Relaxed surfaces of Cu4SiP8 (I41/a)

Miller indices refer to the conventional cell with roughly a = 12.1 Å, c = 5.7 Å. A slab's termination, or an adsorbate's site, needn't be the most stable one. Unless it was free, the lattice is the bulk crystal's, which may come from another functional.

A (121) slab (24 Cu, 48 P and 6 Si atoms), relaxed in PBEsol:
78
Lattice="8.9896 0 0 2.6918 11.7514 0 0 0 25.3326" pbc="T T F"
P 0.627 2.595 6.672
P 8.493 4.334 7.396
P 6.204 1.314 7.556
P 3.309 4.9 7.56
Cu 3.92 1.286 7.664
Cu 8.487 1.027 7.832
P 2.41 2.892 7.893
Si 6.594 3.473 7.983
P 3.395 8.18 8.011
Cu 9.051 6.18 8.434
P 8.77 9.63 8.611
P 2.248 6.498 8.725
Cu 5.445 7.085 8.731
P 5.792 11.204 8.763
P 5.063 4.816 8.876
P 7.605 7.799 8.999
Cu 10.966 9.457 9.328
Cu 4.678 9.331 9.436
P 5.625 1.264 9.694
Cu 8.447 3.664 9.68
P 11.476 11.64 9.794
P 7.615 10.908 9.968
P 2.059 2.865 10.057
Si 1.873 0.628 10.253
Cu 4.33 2.961 10.402
P 7.689 1.689 10.454
P 2.206 6.313 10.954
Cu 5.571 5.008 11.092
Si 8.106 7.442 11.161
P 7.867 5.207 11.342
Cu 1.124 4.387 11.446
P 4.964 8.677 11.549
P 10.2 8.098 11.704
Cu 10.796 10.287 11.696
P 4.211 6.615 11.839
Cu 7.24 10.656 12.174
P 2.433 0.237 12.403
P 4.865 3.274 12.631
P 7.836 1.516 12.659
P 6.816 8.477 12.701
P 3.846 10.235 12.674
P 9.249 11.515 12.93
Cu 4.441 1.096 13.158
P 7.471 5.136 13.494
Cu 0.885 1.464 13.637
P 1.482 3.653 13.628
P 6.717 3.075 13.784
Cu 10.558 7.364 13.887
P 3.814 6.544 13.99
Si 3.576 4.309 14.171
Cu 6.111 6.743 14.241
P 9.475 5.438 14.379
Cu 7.351 8.79 14.931
P 3.992 10.062 14.879
Si 9.808 11.124 15.08
P 9.623 8.886 15.275
P 4.066 0.843 15.364
P 0.205 0.111 15.539
P 6.057 10.488 15.639
Cu 3.234 8.088 15.652
Cu 7.004 2.421 15.896
Cu 0.715 2.294 16.004
P 4.076 3.953 16.333
P 6.618 6.935 16.456
P 5.889 0.547 16.57
Cu 6.236 4.666 16.602
P 9.433 5.254 16.608
P 2.911 2.121 16.722
Cu 2.63 5.571 16.899
P 8.286 3.572 17.322
Si 5.088 8.278 17.35
P 9.272 8.859 17.439
Cu 3.194 10.724 17.501
Cu 7.761 10.465 17.669
P 8.373 6.852 17.773
P 5.477 10.437 17.777
P 3.188 7.417 17.937
P 11.055 9.156 18.661

A (101) slab (16 Cu, 32 P and 4 Si atoms), relaxed in PBEsol with the first 20 atoms held:
52
Lattice="8.9896 0 0 0.8973 8.9447 0 0 0 24.0063" pbc="T T F"
Si 2.696 6.506 10.076
Cu 4.465 0.106 10.659
P 8.402 2.112 10.665
P 5.816 5.605 10.757
P 2.491 4.416 10.898
Cu 8.887 8.804 10.977
Cu 4.836 3.611 11.062
Cu 9.198 4.389 11.261
P 2.384 0.566 11.354
P 2.013 7.792 11.797
P 6.977 8.474 12.209
Cu 7.884 2.933 12.745
P 5.708 6.755 12.652
Cu 3.256 3.71 12.945
Cu 9.093 7.462 13.029
P 5.601 2.905 13.108
P 2.276 1.717 13.25
P 8.68 5.21 13.342
Cu 3.627 7.215 13.348
Si 5.396 0.816 13.93
P 8.002 1.087 7.052
P 7.583 8.329 7.36
P 4.008 3.049 7.831
P 7.362 4.55 7.956
Cu 0.645 4.682 7.975
Cu 0.738 0.096 8.105
Cu 5.109 5.001 8.132
P 1.478 6.788 8.203
Cu 5.733 8.781 8.404
Si 7.254 2.411 8.711
P 2.175 3.417 8.958
P 8.602 7.524 9.146
P 5.117 1.982 9.394
P 4.783 6.942 9.353
P 1.291 1.521 9.68
P 7.862 5.526 9.856
P 0.23 1.795 14.15
P 6.801 5.8 14.326
P 2.976 5.339 14.612
P 3.31 0.38 14.654
P 9.378 8.742 14.86
P 5.918 3.904 15.049
Si 0.838 4.91 15.295
Cu 3.256 7.485 15.602
P 6.614 0.533 15.804
Cu 2.983 2.32 15.874
Cu 7.354 7.225 15.901
Cu 7.447 2.639 16.031
P 0.731 2.771 16.051
P 4.085 4.272 16.175
P 1.406 7.937 16.647
P 9.08 6.234 16.954

A (100) slab (16 Cu, 32 P and 4 Si atoms), relaxed in PBEsol:
52
Lattice="5.6801 0 0 0 12.062 0 0 0 25.6935" pbc="T T F"
P 5.534 4.94 7.48
P 0.147 10.971 7.48
P 0.738 0.93 7.594
P 4.942 6.961 7.594
Cu 3.703 3.689 7.907
Cu 1.978 9.72 7.907
P 1.767 4.576 8.602
P 3.913 10.607 8.602
P 4.781 1.883 8.66
P 0.899 7.914 8.66
Cu 4.243 5.689 9.476
Cu 1.437 11.72 9.476
Si 0.636 3.04 9.801
Si 5.044 9.071 9.801
Cu 3.79 0.367 9.978
Cu 1.89 6.398 9.978
P 2.094 1.634 10.83
P 3.587 7.665 10.83
P 4.941 4.154 11.193
P 0.739 10.185 11.193
P 0.629 5.777 11.71
P 5.051 11.808 11.71
Cu 3.192 3.123 12.25
Cu 2.488 9.154 12.25
P 0.824 1.218 12.55
P 4.856 7.249 12.55
P 2.016 4.813 13.143
P 3.664 10.844 13.143
Cu 5.328 2.908 13.443
Cu 0.352 8.939 13.443
P 2.211 0.254 13.983
P 3.469 6.285 13.983
P 3.579 1.877 14.5
P 2.101 7.908 14.5
P 0.746 4.397 14.863
P 4.934 10.428 14.863
Cu 4.73 5.664 15.715
Cu 0.95 11.695 15.715
Si 2.204 2.991 15.893
Si 3.476 9.022 15.893
Cu 4.277 0.342 16.217
Cu 1.403 6.373 16.217
P 3.739 4.148 17.033
P 1.941 10.179 17.033
P 1.073 1.455 17.091
P 4.607 7.486 17.091
Cu 4.818 2.342 17.787
Cu 0.862 8.373 17.787
P 2.102 5.101 18.1
P 3.579 11.132 18.1
P 2.987 1.091 18.214
P 2.694 7.122 18.214

A (110) slab (16 Cu, 32 P and 4 Si atoms), relaxed in PBEsol:
52
Lattice="5.6801 0 0 2.8401 8.5292 0 0 0 30.5369" pbc="T T F"
P 6.237 6.423 6.985
P 6.179 2.672 7.577
Cu 1.603 4.619 7.706
P 2.012 1.139 8.023
Cu 7.911 6.819 8.461
P 3.558 4.623 8.754
Si 4.998 6.402 8.804
P 3.756 8.245 9.289
P 4.968 3.081 9.399
P 3.424 1.491 9.773
Cu 7.427 8.227 10.521
P 6.317 6.148 10.639
Cu 2.473 4.811 10.722
P 2.179 2.399 11.334
Cu 6.014 3.758 11.296
Cu 1.118 0.353 11.509
P 5.073 7.06 12.187
P 3.652 5.397 12.523
P 4.947 0.38 12.863
Si 3.545 2.129 13.093
P 4.96 3.864 13.357
P 6.522 7.409 13.824
P 2.253 5.741 14.201
P 2.134 1.878 14.836
Cu 6.753 3.93 14.778
Cu 0.333 0.458 14.921
Cu 5.347 8.071 15.616
P 3.546 6.651 15.701
Cu 4.607 4.6 15.759
P 3.427 2.788 16.336
P 4.838 1.12 16.713
P 6.4 4.665 17.18
Si 2.135 6.4 17.444
P 6.413 8.149 17.673
P 2.028 3.132 18.014
P 0.607 1.469 18.35
Cu 4.562 8.176 19.028
Cu 5.347 4.771 19.241
P 3.501 6.13 19.203
Cu 3.207 3.718 19.815
P 5.044 2.381 19.897
Cu 3.933 0.302 20.015
P 7.936 7.038 20.764
P 6.392 5.448 21.138
P 1.925 0.285 21.248
Si 6.362 2.127 21.733
P 2.123 3.907 21.783
Cu 3.449 1.71 22.076
P 3.668 7.39 22.514
Cu 4.077 3.91 22.831
P 5.181 5.858 22.96
P 5.124 2.106 23.552

A (231) slab (32 Cu, 64 P and 8 Si atoms), relaxed in PBEsol:
104
Lattice="8.9896 0 0 4.4863 15.9458 0 0 0 24.5094" pbc="T T F"
P 4.274 13.65 7.125
P 2.08 0.756 7.151
P 10.136 4.328 7.208
P 4.673 2.918 7.336
P 10.537 7.858 7.323
P 9.632 15.259 7.356
P 9.437 9.733 7.566
P 4.224 10.368 7.553
Cu 8.053 5.091 7.737
Cu 11.865 15.301 7.879
P 6.66 3.363 8.115
Cu 9.939 11.818 8.101
Cu 6.347 12.787 8.114
P 3.972 0.989 8.2
P 7.813 1.525 8.164
Si 0.93 2.356 8.248
Cu 3.167 4.37 8.231
P 6.911 6.937 8.246
P 8.534 13.558 8.212
Si 7.492 9.104 8.255
P 12.147 12.203 8.273
Cu 5.484 15.102 8.313
Cu 4.676 6.785 8.416
P 3.306 8.516 8.387
Cu 10.144 6.033 8.737
P 5.977 10.612 8.858
Cu 9.305 9.677 9.911
P 3.881 5.409 10.073
Cu 7.216 0.598 10.198
P 6.875 3.716 10.337
P 1.525 2.412 10.435
P 6.541 7.349 10.382
Si 9.008 13.719 10.409
Cu 3.652 1.126 10.473
P 2.993 9.003 10.493
P 12.079 12.581 10.483
P 5.829 14.973 10.501
Cu 5.268 9.162 10.798
P 11.086 14.481 10.845
P 9.664 6.033 11.002
Cu 6.47 11.319 10.968
P 5.619 2.095 11.083
Cu 3.444 3.437 11.123
P 8.585 7.914 11.097
P 8.773 11.591 11.115
P 0.249 0.825 11.218
Cu 8.933 3.88 11.226
P 5.778 5.443 11.182
Si 2.717 6.916 11.279
P 5.096 13.047 11.29
Cu 11.006 10.821 11.393
P 7.707 15.118 11.597
P 5.769 9.952 12.912
Cu 11.459 14.25 13.117
Si 6.272 2.208 13.231
P 8.38 12.023 13.219
P 3.212 3.681 13.328
Cu 9.046 5.244 13.284
P 8.74 8.299 13.291
P 0.405 1.21 13.413
Cu 5.545 5.687 13.386
P 3.37 7.03 13.426
P 4.703 13.479 13.394
P 8.315 3.091 13.508
Cu 7.005 13.751 13.542
P 11.379 10.589 13.664
Cu 8.207 15.908 13.712
P 5.997 0.121 14.016
Cu 5.337 7.998 14.036
P 7.647 10.097 14.009
P 10.386 12.489 14.027
P 2.448 1.775 14.127
P 7.465 6.712 14.074
Si 4.467 11.351 14.101
P 2.115 5.408 14.173
Cu 10.763 8.526 14.311
P 5.108 3.715 14.436
Cu 13.16 15.393 14.598
P 7.499 14.458 15.651
Cu 7.836 3.091 15.772
P 5.684 0.609 16.122
Cu 4.313 2.34 16.093
Cu 7.992 9.968 16.196
P 10.319 12.867 16.236
Si 1.498 0.02 16.254
P 2.079 2.187 16.264
Cu 5.823 4.754 16.279
Si 8.06 6.768 16.261
P 10.166 7.599 16.345
P 5.018 8.135 16.309
P 4.942 11.512 16.297
P 2.329 5.761 16.394
Cu 7.129 12.283 16.396
Cu 12.526 13.252 16.408
Cu 10.6 9.769 16.631
Cu 9.926 4.033 16.772
P 13.028 15.337 16.944
P 9.251 14.702 16.957
P 7.442 1.266 17.186
P 4.317 6.206 17.173
P 3.843 9.811 17.153
P 7.843 4.797 17.302
P 6.91 8.368 17.359
P 9.202 11.42 17.384

A (231) slab (32 Cu, 64 P and 8 Si atoms), relaxed in PBEsol:
104
Lattice="8.9896 0 0 4.4863 15.9458 0 0 0 24.5094" pbc="T T F"
P 2.08 0.772 7.173
P 4.293 13.642 7.154
P 4.687 2.946 7.346
P 10.125 4.349 7.251
P 10.525 7.911 7.298
P 9.399 9.772 7.547
P 4.215 10.388 7.549
P 9.651 15.251 7.481
Cu 8.045 5.113 7.764
Cu 11.871 15.29 7.929
P 6.679 3.369 8.133
Cu 9.933 11.834 8.103
Cu 6.33 12.787 8.126
P 3.979 1.014 8.186
P 7.828 1.521 8.172
Cu 3.167 4.387 8.236
P 8.488 13.547 8.238
Si 0.933 2.374 8.261
P 6.898 6.948 8.265
Si 7.478 9.112 8.266
P 12.122 12.21 8.268
Cu 5.509 15.11 8.312
Cu 4.655 6.8 8.402
P 3.294 8.543 8.365
Cu 10.132 6.11 8.708
P 5.968 10.628 8.852
Cu 9.296 9.684 9.901
P 3.895 5.427 10.069
Cu 7.224 0.6 10.213
P 1.531 2.42 10.445
P 6.881 3.714 10.353
P 6.538 7.359 10.397
Si 9.017 13.701 10.415
Cu 3.651 1.138 10.479
P 2.996 9.011 10.482
P 12.088 12.572 10.472
P 5.841 14.972 10.497
Cu 5.262 9.175 10.797
P 11.094 14.469 10.845
P 9.661 6.033 10.98
Cu 6.479 11.319 10.961
P 5.627 2.087 11.092
Cu 3.453 3.453 11.11
P 8.587 7.919 11.093
P 8.771 11.581 11.131
P 0.262 0.823 11.22
Cu 8.937 3.876 11.241
P 5.774 5.441 11.192
Si 2.712 6.926 11.266
P 5.104 13.046 11.279
Cu 11.005 10.819 11.39
P 7.724 15.125 11.588
P 5.752 9.945 12.922
Cu 11.46 14.251 13.12
Si 6.278 2.198 13.244
P 8.372 12.025 13.23
P 3.215 3.683 13.318
Cu 9.042 5.248 13.268
P 8.728 8.302 13.29
P 0.403 1.205 13.417
Cu 5.536 5.671 13.399
P 3.363 7.037 13.418
P 4.705 13.489 13.379
P 8.318 3.091 13.529
Cu 6.997 13.751 13.548
P 11.371 10.601 13.664
Cu 8.214 15.895 13.713
P 5.994 0.113 14.028
Cu 5.339 7.987 14.03
P 7.635 10.098 14.012
P 10.377 12.498 14.037
P 2.452 1.765 14.112
P 7.458 6.704 14.064
Si 4.459 11.369 14.094
P 2.109 5.41 14.156
Cu 10.755 8.525 14.296
P 5.095 3.698 14.441
Cu 13.169 15.386 14.608
P 7.508 14.442 15.657
Cu 7.847 3.014 15.801
P 5.696 0.581 16.145
Cu 4.335 2.324 16.107
Si 1.511 0.013 16.244
P 2.092 2.176 16.244
Si 8.056 6.751 16.249
Cu 7.966 9.96 16.197
P 10.343 12.86 16.241
Cu 5.823 4.737 16.273
P 10.151 7.603 16.338
P 5.01 8.11 16.323
P 4.988 11.523 16.272
P 2.311 5.755 16.377
Cu 7.145 12.283 16.383
Cu 12.533 13.236 16.406
Cu 10.595 9.78 16.58
Cu 9.934 4.011 16.746
P 3.825 9.819 17.028
P 9.261 14.682 16.96
P 13.066 15.298 16.963
P 7.455 1.213 17.211
P 4.303 6.178 17.163
P 7.855 4.775 17.259
P 6.909 8.352 17.336
P 9.183 11.428 17.355

A (112) slab (32 Cu, 64 P and 8 Si atoms), relaxed in PBEsol with the first 40 atoms held:
104
Lattice="8.9896 0 0 0 17.0583 0 0 0 25.9935" pbc="T T F"
P 0.31 10.913 10.84
P 4.796 6.649 10.867
P 6.606 15.94 11.336
Cu 5.362 9 11.438
P 2.04 3.146 11.549
Cu 1 16.728 11.482
Si 7.191 2.132 11.649
Si 2.696 6.397 11.649
P 7.847 5.383 11.749
Cu 8.887 8.86 11.817
Cu 4.525 16.588 11.861
P 3.281 9.648 11.963
P 5.091 1.88 12.432
Cu 4.154 13.124 12.532
P 0.587 14.674 12.459
P 5.816 5.743 12.57
Cu 8.781 12.323 12.577
P 1.25 1.478 12.783
P 2.013 8.142 12.903
P 6.499 12.406 12.931
P 2.491 4.652 13.063
P 6.977 8.917 13.09
P 7.74 15.58 13.21
Cu 0.209 4.735 13.417
P 3.174 11.316 13.424
P 8.402 2.384 13.534
Cu 4.836 3.934 13.461
P 3.898 15.178 13.562
P 5.708 7.411 14.031
Cu 4.465 0.471 14.133
Cu 0.103 8.198 14.177
P 1.143 11.675 14.244
Si 6.294 10.661 14.344
Si 1.799 14.926 14.344
P 6.95 13.912 14.444
Cu 7.989 0.331 14.511
Cu 3.627 8.059 14.555
P 2.384 1.119 14.657
P 4.194 10.409 15.126
P 8.68 6.145 15.154
P 2.341 14.462 7.006
P 8.254 12.342 7.519
Cu 1.531 12.419 7.514
Cu 6.025 12.885 7.595
P 8.867 8.8 7.718
P 0.591 15.474 7.762
P 4.938 10.9 7.858
P 5.737 15.132 8.142
P 7.584 7.217 8.487
P 3.093 11.575 8.814
Si 3.598 14.861 8.83
Si 8.149 10.565 8.911
Cu 5.918 0.218 9.025
P 3.892 1.209 9.019
Cu 1.617 8.201 9.007
P 8.789 13.869 9.029
Cu 0.772 17.04 9.225
Cu 5.776 8.064 9.366
P 6.02 10.402 9.697
P 1.476 6.088 9.787
P 6.732 14.226 9.864
Cu 0.601 4.029 10.142
P 2.186 10.028 10.085
P 2.93 16.638 10.121
P 7.334 3.888 10.22
Cu 5.14 4.509 10.187
P 7.819 0.411 10.334
P 3.404 13.151 10.325
P 8.586 7.08 10.457
P 4.029 2.655 10.656
Cu 1.153 13.216 10.737
Cu 5.721 12.435 10.772
Cu 3.269 4.623 15.221
Cu 7.837 3.842 15.257
P 4.961 14.403 15.337
P 0.403 9.979 15.536
P 5.585 3.907 15.668
P 1.17 16.648 15.659
Cu 3.85 12.549 15.807
P 1.655 13.17 15.774
P 6.06 0.42 15.873
P 6.804 7.031 15.908
Cu 8.388 13.029 15.852
P 2.258 2.833 16.13
P 7.514 10.97 16.207
P 2.969 6.657 16.297
Cu 3.213 8.995 16.628
Cu 8.218 0.019 16.768
P 0.2 3.189 16.965
Cu 7.373 8.857 16.987
P 5.097 15.85 16.975
Cu 3.071 16.841 16.969
Si 0.84 6.493 17.082
Si 5.391 2.197 17.163
P 5.897 5.483 17.18
P 1.406 9.841 17.507
P 3.253 1.926 17.852
P 4.052 6.158 18.135
P 8.399 1.584 18.232
P 0.122 8.258 18.275
Cu 2.965 4.174 18.398
Cu 7.458 4.639 18.479
P 0.735 4.717 18.475
P 6.648 2.596 18.988

A (112) slab (32 Cu, 64 P and 8 Si atoms), relaxed in PBEsol with the first 40 atoms held:
104
Lattice="8.9896 0 0 0 17.0583 0 0 0 25.9935" pbc="T T F"
P 0.31 10.913 10.84
P 4.796 6.649 10.867
P 6.606 15.94 11.336
Cu 5.362 9 11.438
P 2.04 3.146 11.549
Cu 1 16.728 11.482
Si 7.191 2.132 11.649
Si 2.696 6.397 11.649
P 7.847 5.383 11.749
Cu 8.887 8.86 11.817
Cu 4.525 16.588 11.861
P 3.281 9.648 11.963
P 5.091 1.88 12.432
Cu 4.154 13.124 12.532
P 0.587 14.674 12.459
P 5.816 5.743 12.57
Cu 8.781 12.323 12.577
P 1.25 1.478 12.783
P 2.013 8.142 12.903
P 6.499 12.406 12.931
P 2.491 4.652 13.063
P 6.977 8.917 13.09
P 7.74 15.58 13.21
Cu 0.209 4.735 13.417
P 3.174 11.316 13.424
P 8.402 2.384 13.534
Cu 4.836 3.934 13.461
P 3.898 15.178 13.562
P 5.708 7.411 14.031
Cu 4.465 0.471 14.133
Cu 0.103 8.198 14.177
P 1.143 11.675 14.244
Si 6.294 10.661 14.344
Si 1.799 14.926 14.344
P 6.95 13.912 14.444
Cu 7.989 0.331 14.511
Cu 3.627 8.059 14.555
P 2.384 1.119 14.657
P 4.194 10.409 15.126
P 8.68 6.145 15.154
P 2.328 14.498 7.004
P 8.253 12.369 7.531
Cu 1.531 12.451 7.512
Cu 6.015 12.881 7.596
P 8.884 8.816 7.712
P 0.532 15.501 7.694
P 4.92 10.895 7.843
P 5.729 15.13 8.148
P 7.58 7.26 8.496
P 3.092 11.592 8.81
Si 3.586 14.861 8.84
Si 8.154 10.58 8.903
Cu 5.902 0.219 9.048
P 3.862 1.21 9.01
Cu 1.626 8.205 9.01
P 8.807 13.903 9.028
Cu 0.779 17.017 9.217
Cu 5.753 8.075 9.357
P 6.018 10.407 9.679
P 1.47 6.091 9.784
P 6.74 14.223 9.863
Cu 0.604 4.027 10.133
P 2.185 10.036 10.084
P 2.932 16.633 10.135
P 7.336 3.89 10.222
Cu 5.135 4.503 10.188
P 7.829 0.406 10.34
P 3.413 13.153 10.332
P 8.589 7.083 10.459
P 4.023 2.649 10.651
Cu 1.155 13.225 10.739
Cu 5.725 12.429 10.775
Cu 3.265 4.629 15.218
Cu 7.835 3.833 15.255
P 4.966 14.41 15.342
P 0.401 9.975 15.535
P 5.577 3.905 15.662
P 1.161 16.652 15.654
Cu 3.854 12.555 15.806
P 1.654 13.168 15.772
P 6.057 0.426 15.859
P 6.805 7.022 15.91
Cu 8.385 13.031 15.86
P 2.249 2.835 16.13
P 7.52 10.967 16.209
P 2.972 6.652 16.315
Cu 3.237 8.983 16.636
Cu 8.21 0.041 16.776
Cu 3.087 16.839 16.946
P 0.183 3.156 16.965
Cu 7.364 8.853 16.983
P 5.128 15.848 16.984
Si 0.836 6.478 17.09
Si 5.404 2.198 17.154
P 5.897 5.467 17.183
P 1.41 9.798 17.497
P 3.261 1.928 17.846
P 4.07 6.163 18.15
P 8.458 1.557 18.3
P 0.106 8.242 18.282
Cu 2.975 4.177 18.398
Cu 7.458 4.608 18.482
P 0.737 4.689 18.463
P 6.662 2.56 18.989

A (211) slab (24 Cu, 48 P and 6 Si atoms), relaxed in PBEsol:
78
Lattice="8.9896 0 0 -2.6918 11.7514 0 0 0 25.1768" pbc="T T F"
P 4.296 0.364 6.832
P 4.615 2.513 7.022
P 3.209 5.531 7.239
P 2.618 3.436 7.319
Cu 3.607 11.354 7.5
P -1.85 9.235 7.787
Cu 1.172 6.135 7.977
P 0.013 8.075 8.031
P 8.159 0.602 8.33
P 3.475 9.221 8.356
Cu -1.523 11.366 8.425
Cu 4.987 5.26 8.724
P 0.73 11.602 8.759
Si 7.662 2.698 8.971
P 5.485 3.089 8.982
Cu 3.376 7.038 8.969
Si 1.36 9.47 9.121
P 0.071 4.351 9.267
P 1.886 3.111 9.399
Cu -0.585 6.505 9.673
P 6.161 6.741 9.887
P 6.513 8.92 9.867
P 6.985 0.098 10.133
Cu 2.135 1.045 10.161
Cu 4.889 1.017 10.152
P 4.442 9.636 10.263
P 2.726 6.376 10.992
P 2.867 4.178 11.086
Cu 4.921 3.291 11.203
Cu -0.549 3.387 11.36
P 0.698 7.165 11.398
P 1.129 9.301 11.374
Cu -1.159 9.588 11.572
P 8.152 1.183 11.718
P 1.023 0.04 11.888
Si 5.909 6.473 12.098
Cu 3.507 9.056 12.21
P 4.275 1.184 12.343
P 6.594 4.355 12.46
P 1.498 3.689 12.717
P 3.817 6.86 12.834
Cu 1.894 10.74 12.967
Si 2.183 1.571 13.078
P 7.07 8.004 13.288
P -0.06 6.861 13.459
Cu 6.56 10.208 13.605
P 7.394 0.879 13.779
Cu -0.349 4.657 13.817
P 4.272 10.495 13.803
Cu 3.172 4.753 13.974
P 5.225 3.866 14.091
P 5.366 1.668 14.185
P 0.959 10.16 14.914
Cu 3.203 7.027 15.025
Cu 5.958 6.999 15.016
P 1.107 7.946 15.044
P 1.932 1.303 15.29
P -1.112 10.875 15.31
Cu -0.313 1.539 15.504
P 6.206 4.934 15.777
P 8.021 3.693 15.91
Si 4.041 10.326 16.056
Cu 4.716 1.006 16.208
P 2.607 4.955 16.195
Si 0.43 5.346 16.206
P 4.67 8.193 16.418
Cu 3.105 2.784 16.453
P -0.066 7.442 16.847
Cu 6.923 8.43 16.752
P 1.926 10.574 16.82
P 5.387 11.72 17.146
Cu 6.92 1.909 17.2
P -1.739 10.56 17.389
Cu 1.794 8.442 17.677
P 4.884 2.513 17.938
P 5.474 4.608 17.857
P 3.478 5.531 18.154
P 3.797 7.68 18.345

A (111) slab (40 Cu, 80 P and 10 Si atoms), relaxed in PBEsol with the first 52 atoms held:
130
Lattice="13.3325 0 0 -2.4199 13.1111 0 0 0 27.0349" pbc="T T F"
Cu 9.95 2.203 11.247
P 11.185 0.332 11.288
P 8.582 5.877 11.276
P 7.647 7.834 11.518
Cu 9.765 9.13 11.614
P 0.054 10.548 11.593
Si 0.302 2.522 11.745
Cu 4.904 12.994 11.798
P 11.759 3.756 11.947
P 11.476 7.598 11.872
P 2.849 4.633 12.014
P 1.407 6.301 12.271
Cu -1.584 11.985 12.319
Cu 5.83 6.675 12.352
P 2.84 12.359 12.4
P 3.818 0.916 12.657
P 8.24 1.792 12.724
P 6.103 11.062 12.799
Si 6.364 3.026 12.926
Cu -0.657 5.665 12.873
P 4.193 8.111 13.078
Cu 7.814 9.53 13.057
P 9.932 10.826 13.153
Cu 10.049 3.345 13.424
P 8.814 5.216 13.383
P 8.997 12.782 13.395
P 1.916 0.329 13.64
Cu 0.864 9.766 13.611
P 2.099 7.895 13.652
P 0.981 2.286 13.882
Cu 3.099 3.581 13.978
P 6.72 5 13.957
Si 4.549 10.085 14.108
P 4.81 2.049 14.236
Cu 11.57 7.446 14.162
P 2.673 11.319 14.311
P 7.095 12.196 14.377
P 8.073 0.752 14.635
Cu 12.496 1.126 14.716
Cu 5.083 6.436 14.683
P 9.506 6.81 14.764
P 8.064 8.478 15.021
P -0.846 9.355 15.088
Cu 6.009 0.117 15.237
P -0.564 5.513 15.163
Si 10.61 10.589 15.29
P 10.859 2.563 15.442
Cu 1.147 3.981 15.421
P 3.265 5.277 15.517
P -0.272 12.779 15.746
P 2.331 7.234 15.759
Cu 0.963 10.908 15.788
P 5.035 10.162 7.425
Cu 7.159 10.925 7.548
P 3.944 12.006 7.819
P 8.567 9.173 8.032
P 8.244 12.911 8.057
P 11.129 3.454 8.3
Cu 0.814 9.876 8.259
P -1.168 8.97 8.386
P 6.635 6.002 8.459
Cu 10.258 7.776 8.601
P -1.975 11.027 8.604
P 3.411 0.34 8.803
Si 9.001 0.996 8.929
Cu 12.045 1.48 8.932
P 2.038 11.556 8.87
P 4.545 6.051 9.017
P 9.17 3.117 9.221
Si 7.092 8.031 9.31
P 5.221 9.305 9.424
P 7.132 0.013 9.553
Cu 3.455 7.896 9.604
P 9.62 10.221 9.677
Cu 5.316 1.348 9.782
Cu 0.613 5.271 9.758
Cu 7.549 4.475 9.884
P 11.851 4.662 9.947
P 8.061 11.78 9.943
Cu -0.713 12.379 9.981
P 10.518 6.399 10.302
P 1.433 7.274 10.281
P 1.857 3.497 10.429
Si -0.371 8.623 10.491
Cu 5.959 11.181 10.528
P -0.053 0.584 10.662
Cu 3.052 1.568 10.661
P 5.806 3.305 10.755
P 4.74 5.208 11.023
P 2.16 10.819 10.99
Cu 3.971 9.544 11.31
Cu 6.942 3.567 15.725
P 8.752 2.292 16.045
P 6.173 7.903 16.012
P 5.107 9.806 16.28
Cu 7.861 11.543 16.374
P 10.965 12.527 16.373
Cu 4.954 1.93 16.507
Si 11.283 4.488 16.544
P 9.056 9.614 16.606
P 0.395 6.713 16.732
P 9.48 5.837 16.754
Cu 11.626 0.732 17.054
P 2.851 1.331 17.092
P -0.939 8.449 17.088
Cu 3.364 8.636 17.151
Cu 10.3 7.84 17.277
Cu 5.597 11.763 17.253
P 1.293 2.891 17.357
Cu 7.458 5.215 17.431
P 3.781 13.099 17.482
P 5.692 3.806 17.611
Si 3.821 5.08 17.725
P 1.743 9.994 17.814
P 6.368 7.06 18.018
Cu -1.132 11.631 18.103
Si 1.912 12.115 18.106
P 8.874 1.555 18.165
P 7.502 12.771 18.232
P 12.887 2.084 18.431
Cu 0.655 5.335 18.433
P 12.081 4.141 18.649
P 4.277 7.109 18.576
P -0.216 9.657 18.735
Cu 10.098 3.235 18.776
P 2.668 0.2 18.978
P 2.346 3.938 19.003
P 6.969 1.105 19.216
Cu 3.754 2.186 19.487
P 5.878 2.949 19.61
